Relaxed structures: F-43m AlP(110) on P42/mnm NiF2(100)

2 cells of AlP(110) on 3 of NiF2(100), with [001] along [01-1]; the film is strained by +3.5% and −3.1% in the plane and −0.1% along its normal. The learned potential PET-MAD placed the film on the substrate, for up to three pairs of terminations. DFT then relaxed up to 6 Å on each side of the interface, with the rest of the substrate held and the rest of the film rigid, and the same atoms of each slab alone.

The interface (20 Al, 48 F, 24 Ni and 20 P atoms), relaxed in r2SCAN+rVV10:
112
Lattice="3.0578 4.6184 0 -6.1155 4.6184 0 0 0 50.4" pbc="T T F"
F -0.001 1.661 6.699
F -3.059 6.28 6.699
F -0.001 6.279 6.699
Ni -1.53 2.248 7.675
Ni -4.587 6.866 7.675
Ni -1.53 6.866 7.675
F -3.059 3.317 8.526
F -0.001 3.317 8.526
F -3.059 7.935 8.526
F -4.588 5.562 9.117
F -1.53 5.562 9.117
F 1.528 5.562 9.117
Ni -0.001 0.002 9.997
Ni -3.059 4.62 9.997
Ni -0.001 4.62 9.997
F -4.588 3.695 10.882
F -1.53 3.695 10.882
F 1.528 3.695 10.882
F 0 1.394 11.391
F -3.057 6.013 11.391
F 0 6.013 11.391
Ni -1.529 2.309 12.284
Ni 1.529 2.309 12.284
Ni -1.529 6.928 12.284
F -3.058 3.22 13.195
F 0 3.22 13.195
F -3.058 7.839 13.195
F -4.587 5.529 13.683
F -1.529 5.529 13.683
F 1.529 5.529 13.683
Ni 0 0 14.594
Ni -3.058 4.618 14.594
Ni 0 4.618 14.594
F -4.587 3.707 15.505
F -1.529 3.707 15.505
F 1.529 3.707 15.505
F 0 1.398 15.992
F -3.058 6.017 15.992
F 0 6.017 15.992
Ni -1.529 2.309 16.903
Ni 1.529 2.309 16.903
Ni -1.529 6.928 16.903
F -3.058 3.22 17.814
F 0 3.22 17.814
F -3.058 7.839 17.814
F -4.587 5.529 18.301
F -1.529 5.529 18.301
F 1.529 5.529 18.301
Ni 0 0 19.212
Ni -3.058 4.618 19.212
Ni 0 4.618 19.212
F -1.525 3.726 20.139
F 1.521 3.713 20.101
F -4.577 3.702 20.152
F -0.012 1.414 20.614
F -3.03 6.036 20.588
F 0.003 6.008 20.644
Ni 1.538 2.323 21.474
Ni -1.536 2.357 21.547
Ni -1.514 6.888 21.591
F -3.073 7.866 22.355
F -3.056 3.203 22.52
F 0.04 3.206 22.514
F -4.469 5.567 22.86
F 1.535 5.562 22.882
F -1.613 5.414 23.026
Ni -6.009 4.706 23.628
Ni -0.022 4.622 23.907
Ni -3.17 4.572 24.076
F -4.777 3.61 24.595
F 1.776 4.1 24.804
F -0.136 6.222 25.078
P -0.755 3.462 26.076
P -3.496 5.832 26.088
Al 1.573 3.305 26.376
Al -1.187 5.775 26.401
Al -4.307 4.679 28.003
Al -1.327 2.336 28.069
P 2.5 4.681 28.06
P -0.57 7.039 28.229
P -0.55 3.525 29.999
Al 1.793 3.526 30.022
P -3.655 5.844 30
Al -1.318 5.797 30.07
Al -1.288 2.367 31.954
Al -4.346 4.676 31.954
P 2.491 4.697 31.954
P -0.567 7.006 31.954
P -0.567 3.542 33.884
Al 1.77 3.522 33.884
Al -1.288 5.831 33.884
P -3.625 5.852 33.884
Al -1.288 2.367 35.813
Al -4.346 4.676 35.813
P 2.491 4.697 35.813
P -0.567 7.006 35.813
P -0.567 3.542 37.743
Al 1.77 3.522 37.743
Al -1.288 5.831 37.743
P -3.625 5.852 37.743
Al -1.293 2.351 39.645
Al -4.351 4.66 39.645
P 2.481 4.677 39.684
P -0.577 6.986 39.684
P -0.572 3.544 41.579
P -3.63 5.853 41.579
Al 1.761 3.526 41.669
Al -1.296 5.835 41.669
Al -1.525 2.027 43.073
Al -4.583 4.337 43.073
P 2.4 4.587 43.687
P -0.658 6.896 43.687

The strained slab of F-43m AlP(110) alone (20 Al and 20 P atoms), relaxed in r2SCAN+rVV10:
40
Lattice="3.0578 4.6184 0 -6.1155 4.6184 0 0 0 30.72" pbc="T T F"
P -0.635 3.46 6.506
P -3.693 5.769 6.506
Al 1.564 3.218 7.119
Al -1.494 5.527 7.119
Al -1.273 2.406 8.525
Al -4.331 4.715 8.524
P 2.503 4.732 8.62
P -0.554 7.042 8.62
P -0.563 3.546 10.518
P -3.621 5.855 10.518
Al 1.784 3.534 10.558
Al -1.274 5.844 10.558
Al -1.271 2.392 12.468
Al -4.329 4.701 12.468
P 2.508 4.722 12.468
P -0.55 7.031 12.468
Al 1.787 3.547 14.397
P -0.55 3.567 14.397
P -3.608 5.877 14.397
Al -1.271 5.856 14.397
Al -1.271 2.392 16.327
Al -4.329 4.701 16.327
P 2.508 4.722 16.327
P -0.55 7.031 16.327
Al 1.787 3.547 18.256
P -0.55 3.567 18.256
P -3.608 5.877 18.256
Al -1.271 5.856 18.256
Al -1.276 2.376 20.159
Al -4.334 4.685 20.159
P 2.498 4.702 20.198
P -0.56 7.011 20.198
P -0.556 3.569 22.093
P -3.613 5.878 22.093
Al 1.778 3.551 22.183
Al -1.28 5.86 22.183
Al -1.509 2.052 23.586
Al -4.566 4.362 23.586
P 2.417 4.611 24.2
P -0.641 6.921 24.2
